Relaxed structures from a DFT study of CHCH2CHC adsorbed on Rh(211)

They can include metastable forms and reference structures, such as a clean host or a free molecule. Learned potentials proposed many of the starting structures, and made any amorphous part.

A slab (C4H4Rh72), relaxed in rev-vdW-DF2 with the first 36 atoms held:
80
Lattice="10.4379 0 0 -2.0876 10.227 0 0 0 25" pbc="T T F"
Rh 9.394 0.852 6
Rh 7.307 2.557 6
Rh 5.219 4.261 6
Rh 3.131 5.966 6
Rh 1.044 7.67 6
Rh -1.044 9.375 6
Rh 3.479 0 6.778
Rh 1.392 1.704 6.778
Rh -0.696 3.409 6.778
Rh 7.654 5.114 6.778
Rh 5.567 6.818 6.778
Rh 3.479 8.523 6.778
Rh 5.915 0.852 7.556
Rh 3.827 2.557 7.556
Rh 1.74 4.261 7.556
Rh -0.348 5.966 7.556
Rh 8.002 7.67 7.556
Rh 5.915 9.375 7.556
Rh 0 0 8.334
Rh 8.35 1.704 8.334
Rh 6.263 3.409 8.334
Rh 4.175 5.114 8.334
Rh 2.088 6.818 8.334
Rh 0 8.523 8.334
Rh 2.436 0.852 9.112
Rh 0.348 2.557 9.112
Rh 8.698 4.261 9.112
Rh 6.611 5.966 9.112
Rh 4.523 7.67 9.112
Rh 2.436 9.375 9.112
Rh 6.959 0 9.89
Rh 4.871 1.704 9.89
Rh 2.783 3.409 9.89
Rh 0.696 5.114 9.89
Rh -1.392 6.818 9.89
Rh 6.959 8.523 9.89
Rh 7.303 2.555 10.643
Rh 3.126 5.946 10.65
Rh 1.047 7.654 10.629
Rh -1.066 9.375 10.633
Rh 9.381 0.835 10.661
Rh 5.215 4.255 10.65
Rh 1.362 1.654 11.438
Rh 9.725 3.383 11.402
Rh 7.639 5.098 11.399
Rh 5.547 6.797 11.416
Rh 3.45 8.506 11.415
Rh 1.385 10.222 11.386
Rh 5.906 0.86 12.173
Rh 3.836 2.551 12.172
Rh 1.743 4.244 12.177
Rh -0.345 5.962 12.179
Rh 7.997 7.674 12.182
Rh 5.9 9.381 12.177
Rh -0.024 8.491 12.901
Rh 8.344 1.707 13.024
Rh 6.275 3.405 13.044
Rh 4.183 5.106 13.034
Rh 2.101 6.776 13.009
Rh 10.411 0.029 13.238
Rh 0.335 2.589 13.724
Rh 8.696 4.282 13.71
Rh 6.633 5.944 13.718
Rh 4.481 7.65 13.716
Rh 2.43 0.853 13.796
Rh 2.413 9.32 13.821
Rh 4.878 1.709 14.428
Rh 2.76 3.373 14.42
Rh 0.679 5.087 14.42
Rh 6.883 8.467 14.411
Rh 4.794 10.18 14.413
Rh -1.333 6.884 14.466
C 0.581 9.267 14.624
C 8.042 9.912 15.246
C -0.247 8.538 15.568
H 9.53 0.493 15.703
C -1.342 9.391 16.2
H 0.32 7.904 16.271
H 1.219 0.029 16.715
H 8.585 8.813 16.994

A slab (C4H4Rh72), relaxed in rev-vdW-DF2 with the first 36 atoms held:
80
Lattice="10.4379 0 0 -2.0876 10.227 0 0 0 25" pbc="T T F"
Rh 9.394 0.852 6
Rh 7.307 2.557 6
Rh 5.219 4.261 6
Rh 3.131 5.966 6
Rh 1.044 7.67 6
Rh -1.044 9.375 6
Rh 3.479 0 6.778
Rh 1.392 1.704 6.778
Rh -0.696 3.409 6.778
Rh 7.654 5.114 6.778
Rh 5.567 6.818 6.778
Rh 3.479 8.523 6.778
Rh 5.915 0.852 7.556
Rh 3.827 2.557 7.556
Rh 1.74 4.261 7.556
Rh -0.348 5.966 7.556
Rh 8.002 7.67 7.556
Rh 5.915 9.375 7.556
Rh 0 0 8.334
Rh 8.35 1.704 8.334
Rh 6.263 3.409 8.334
Rh 4.175 5.114 8.334
Rh 2.088 6.818 8.334
Rh 0 8.523 8.334
Rh 2.436 0.852 9.112
Rh 0.348 2.557 9.112
Rh 8.698 4.261 9.112
Rh 6.611 5.966 9.112
Rh 4.523 7.67 9.112
Rh 2.436 9.375 9.112
Rh 6.959 0 9.89
Rh 4.871 1.704 9.89
Rh 2.783 3.409 9.89
Rh 0.696 5.114 9.89
Rh -1.392 6.818 9.89
Rh 6.959 8.523 9.89
Rh 3.129 5.96 10.648
Rh 9.385 0.84 10.66
Rh 7.296 2.537 10.665
Rh 5.211 4.25 10.655
Rh 1.036 7.656 10.657
Rh -1.053 9.364 10.659
Rh 1.374 1.691 11.431
Rh 9.73 3.376 11.424
Rh 7.64 5.084 11.393
Rh 5.562 6.806 11.387
Rh 3.464 8.509 11.39
Rh 1.379 10.205 11.393
Rh 5.9 0.863 12.207
Rh 3.816 2.568 12.164
Rh 1.745 4.269 12.181
Rh -0.346 5.951 12.177
Rh 8.004 7.666 12.178
Rh 5.912 9.375 12.18
Rh 6.243 3.404 13.039
Rh 4.18 5.122 13.016
Rh 2.105 6.808 13.023
Rh 0.006 8.511 13.038
Rh 8.349 10.204 13.045
Rh 8.338 1.699 13.051
Rh 8.659 4.261 13.69
Rh 6.602 5.958 13.693
Rh 4.531 7.653 13.697
Rh 2.447 9.331 13.682
Rh 2.428 0.794 13.754
Rh 0.3 2.501 13.768
Rh 8.998 6.782 14.424
Rh 6.929 8.476 14.421
Rh 4.853 10.167 14.421
Rh 4.865 1.62 14.457
Rh 2.828 3.398 14.511
Rh 0.63 5.192 14.501
C 1.059 3.536 15.398
C 2.84 1.633 15.566
C 0.552 2.389 16.036
H 3.809 1.346 16.122
H 1.294 0.388 16.506
C 1.634 1.44 16.495
H -0.431 2.369 16.517
H 1.916 1.691 17.538

A slab (C4H4Rh72), relaxed in rev-vdW-DF2 with the first 36 atoms held:
80
Lattice="10.4379 0 0 -2.0876 10.227 0 0 0 25" pbc="T T F"
Rh 9.394 0.852 6
Rh 7.307 2.557 6
Rh 5.219 4.261 6
Rh 3.131 5.966 6
Rh 1.044 7.67 6
Rh -1.044 9.375 6
Rh 3.479 0 6.778
Rh 1.392 1.704 6.778
Rh -0.696 3.409 6.778
Rh 7.654 5.114 6.778
Rh 5.567 6.818 6.778
Rh 3.479 8.523 6.778
Rh 5.915 0.852 7.556
Rh 3.827 2.557 7.556
Rh 1.74 4.261 7.556
Rh -0.348 5.966 7.556
Rh 8.002 7.67 7.556
Rh 5.915 9.375 7.556
Rh 0 0 8.334
Rh 8.35 1.704 8.334
Rh 6.263 3.409 8.334
Rh 4.175 5.114 8.334
Rh 2.088 6.818 8.334
Rh 0 8.523 8.334
Rh 2.436 0.852 9.112
Rh 0.348 2.557 9.112
Rh 8.698 4.261 9.112
Rh 6.611 5.966 9.112
Rh 4.523 7.67 9.112
Rh 2.436 9.375 9.112
Rh 6.959 0 9.89
Rh 4.871 1.704 9.89
Rh 2.783 3.409 9.89
Rh 0.696 5.114 9.89
Rh -1.392 6.818 9.89
Rh 6.959 8.523 9.89
Rh 7.304 2.548 10.65
Rh 5.216 4.245 10.649
Rh 3.13 5.95 10.645
Rh 1.027 7.667 10.64
Rh -1.059 9.366 10.647
Rh 9.39 0.848 10.653
Rh 1.38 1.683 11.41
Rh 9.726 3.388 11.401
Rh 7.638 5.093 11.408
Rh 5.538 6.796 11.422
Rh 3.471 8.516 11.397
Rh 1.379 10.196 11.417
Rh 5.919 0.848 12.179
Rh 3.842 2.551 12.169
Rh 1.739 4.26 12.194
Rh -0.353 5.963 12.177
Rh 7.994 7.669 12.178
Rh 5.904 9.378 12.176
Rh 2.053 6.785 12.944
Rh 6.269 3.4 13.04
Rh 4.198 5.064 13.009
Rh -0.044 8.537 13.01
Rh 8.339 10.223 13.044
Rh 8.355 1.71 13.052
Rh 2.423 0.843 13.711
Rh 0.33 2.546 13.697
Rh 8.725 4.261 13.71
Rh 6.614 5.953 13.712
Rh 4.518 7.633 13.82
Rh 2.398 9.368 13.813
Rh 6.961 0.006 14.428
Rh 4.83 1.667 14.419
Rh 9.024 6.783 14.415
Rh 6.917 8.477 14.417
Rh 2.739 3.365 14.489
Rh 0.761 5.195 14.585
C 2.702 7.579 14.663
C 2.016 6.787 15.647
C 2.042 4.45 16.003
H 3.827 5.707 16.197
H 1.196 7.3 16.171
C 2.753 5.708 16.448
H 1.535 3.833 16.766
H 2.653 5.884 17.534

A slab (C4H4Rh72), relaxed in rev-vdW-DF2 with the first 36 atoms held:
80
Lattice="10.4379 0 0 -2.0876 10.227 0 0 0 25" pbc="T T F"
Rh 9.394 0.852 6
Rh 7.307 2.557 6
Rh 5.219 4.261 6
Rh 3.131 5.966 6
Rh 1.044 7.67 6
Rh -1.044 9.375 6
Rh 3.479 0 6.778
Rh 1.392 1.704 6.778
Rh -0.696 3.409 6.778
Rh 7.654 5.114 6.778
Rh 5.567 6.818 6.778
Rh 3.479 8.523 6.778
Rh 5.915 0.852 7.556
Rh 3.827 2.557 7.556
Rh 1.74 4.261 7.556
Rh -0.348 5.966 7.556
Rh 8.002 7.67 7.556
Rh 5.915 9.375 7.556
Rh 0 0 8.334
Rh 8.35 1.704 8.334
Rh 6.263 3.409 8.334
Rh 4.175 5.114 8.334
Rh 2.088 6.818 8.334
Rh 0 8.523 8.334
Rh 2.436 0.852 9.112
Rh 0.348 2.557 9.112
Rh 8.698 4.261 9.112
Rh 6.611 5.966 9.112
Rh 4.523 7.67 9.112
Rh 2.436 9.375 9.112
Rh 6.959 0 9.89
Rh 4.871 1.704 9.89
Rh 2.783 3.409 9.89
Rh 0.696 5.114 9.89
Rh -1.392 6.818 9.89
Rh 6.959 8.523 9.89
Rh 9.381 0.845 10.646
Rh -1.053 9.361 10.644
Rh 7.299 2.542 10.661
Rh 5.212 4.25 10.662
Rh 3.121 5.952 10.659
Rh 1.033 7.656 10.652
Rh 1.369 1.678 11.414
Rh 9.718 3.379 11.414
Rh 7.639 5.088 11.403
Rh 5.546 6.793 11.402
Rh 3.455 8.501 11.405
Rh 1.374 10.2 11.388
Rh 5.903 0.848 12.171
Rh 3.821 2.547 12.177
Rh 1.74 4.25 12.178
Rh -0.344 5.963 12.176
Rh 8.002 7.669 12.179
Rh 5.903 9.358 12.152
Rh 6.271 3.398 13.034
Rh 2.09 6.823 13.039
Rh -0.024 8.528 13.02
Rh 8.327 10.222 13.002
Rh 8.387 1.729 13.135
Rh 4.18 5.112 13.061
Rh 8.707 4.276 13.708
Rh 6.605 5.974 13.704
Rh 4.508 7.653 13.698
Rh 2.367 9.362 13.682
Rh 2.415 0.833 13.796
Rh 0.393 2.578 13.818
Rh 4.876 1.645 14.416
Rh 2.825 3.428 14.436
Rh 0.671 5.136 14.426
Rh 9.018 6.783 14.418
Rh 4.819 10.198 14.421
Rh 6.995 8.511 14.495
C 8.882 0.42 14.613
C 1.258 1.52 15.324
C 9.572 0.054 15.789
H 1.912 2.167 15.984
C 0.471 0.599 16.244
H 6.867 9.942 16.64
H -0.963 9.988 16.557
H 0.262 1.164 17.177

A slab (C4H4Rh72), relaxed in rev-vdW-DF2 with the first 36 atoms held:
80
Lattice="10.4379 0 0 -2.0876 10.227 0 0 0 25" pbc="T T F"
Rh 9.394 0.852 6
Rh 7.307 2.557 6
Rh 5.219 4.261 6
Rh 3.131 5.966 6
Rh 1.044 7.67 6
Rh -1.044 9.375 6
Rh 3.479 0 6.778
Rh 1.392 1.704 6.778
Rh -0.696 3.409 6.778
Rh 7.654 5.114 6.778
Rh 5.567 6.818 6.778
Rh 3.479 8.523 6.778
Rh 5.915 0.852 7.556
Rh 3.827 2.557 7.556
Rh 1.74 4.261 7.556
Rh -0.348 5.966 7.556
Rh 8.002 7.67 7.556
Rh 5.915 9.375 7.556
Rh 0 0 8.334
Rh 8.35 1.704 8.334
Rh 6.263 3.409 8.334
Rh 4.175 5.114 8.334
Rh 2.088 6.818 8.334
Rh 0 8.523 8.334
Rh 2.436 0.852 9.112
Rh 0.348 2.557 9.112
Rh 8.698 4.261 9.112
Rh 6.611 5.966 9.112
Rh 4.523 7.67 9.112
Rh 2.436 9.375 9.112
Rh 6.959 0 9.89
Rh 4.871 1.704 9.89
Rh 2.783 3.409 9.89
Rh 0.696 5.114 9.89
Rh -1.392 6.818 9.89
Rh 6.959 8.523 9.89
Rh 7.304 2.546 10.648
Rh 5.212 4.25 10.645
Rh 9.387 0.845 10.655
Rh 3.123 5.961 10.655
Rh 1.032 7.665 10.65
Rh -1.06 9.363 10.65
Rh 1.377 1.677 11.402
Rh 9.724 3.39 11.396
Rh 7.636 5.088 11.405
Rh 5.542 6.796 11.421
Rh 3.461 8.511 11.393
Rh 1.369 10.197 11.402
Rh 5.918 0.844 12.177
Rh 3.834 2.555 12.17
Rh 1.741 4.261 12.172
Rh -0.345 5.963 12.185
Rh 8 7.661 12.176
Rh 5.9 9.353 12.19
Rh 10.43 0.005 13.049
Rh 8.352 1.704 13.04
Rh 6.267 3.394 13.034
Rh 4.201 5.073 12.996
Rh -0.044 8.53 13.011
Rh 2.039 6.786 13.052
Rh 2.424 0.845 13.71
Rh 0.33 2.537 13.686
Rh 8.699 4.242 13.708
Rh 6.624 5.94 13.71
Rh 4.556 7.62 13.814
Rh 2.408 9.415 13.794
Rh 6.975 0.006 14.422
Rh 4.838 1.686 14.416
Rh 9.026 6.766 14.421
Rh 6.962 8.485 14.425
Rh 2.765 3.419 14.464
Rh 0.706 5.064 14.507
C 2.697 7.682 14.672
C 2.209 4.798 15.84
C 3.369 7.183 15.789
C 3.12 5.848 16.447
H 3.814 7.919 16.471
H 1.801 4.146 16.645
H 4.098 5.377 16.674
H 2.701 6.096 17.445
